Relaxed point defects in Nb2C (P-3m1)

Each is one defect in a periodic cell, named by the atoms that it adds and removes. Nearby atoms may have rearranged, and its site needn't be the most stable one. Unless it was free, the lattice is the bulk crystal's, which may come from another functional.

K in place of one Nb atom (C18KNb35), relaxed in r2SCAN:
54
Lattice="-9.3998 0 0 4.6999 -8.1405 0 0 0 9.9658" pbc="T T T"
Nb -1.547 -6.321 1.218
Nb 1.547 -6.321 1.218
Nb -6.285 -3.607 1.218
Nb -3.114 -3.607 1.218
Nb 0 -3.618 1.249
Nb -7.833 -0.926 1.218
Nb -4.7 -0.904 1.217
Nb -1.567 -0.926 1.218
K -4.7 -6.331 1.709
Nb 0 -7.222 3.717
Nb -1.586 -4.533 3.714
Nb 1.586 -4.533 3.714
Nb -6.279 -1.816 3.717
Nb -3.121 -1.816 3.717
Nb 0 -1.787 3.714
Nb -3.055 -7.281 3.798
Nb 3.055 -7.281 3.798
Nb -4.7 -4.432 3.798
C -4.7 -8.133 4.996
C -6.26 -5.431 4.996
C -3.14 -5.431 4.996
C 0 -5.425 4.97
C -4.7 -2.704 4.989
C -1.565 -2.714 4.97
C 1.565 -2.714 4.97
C -6.259 -0.005 4.989
C -3.141 -0.005 4.989
Nb -4.7 -6.331 6.228
Nb -1.565 -6.323 6.232
Nb 1.565 -6.323 6.232
Nb -6.275 -3.621 6.232
Nb -3.125 -3.621 6.232
Nb 0 -3.618 6.191
Nb -7.84 -0.91 6.232
Nb -4.7 -0.904 6.206
Nb -1.56 -0.91 6.232
Nb 0 -7.24 8.707
Nb -1.545 -4.51 8.678
Nb 1.545 -4.51 8.678
Nb -6.263 -1.807 8.707
Nb -3.137 -1.807 8.707
Nb 0 -1.834 8.678
Nb -3.164 -7.218 8.752
Nb 3.164 -7.218 8.752
Nb -4.7 -4.559 8.752
C -3.055 -5.382 9.92
C 0 -5.43 9.946
C 3.055 -5.382 9.92
C -7.831 -2.712 9.946
C -1.569 -2.712 9.946
C 0 -0.091 9.92
C -1.569 -8.139 9.954
C 1.569 -8.139 9.954
C -4.7 -2.717 9.954
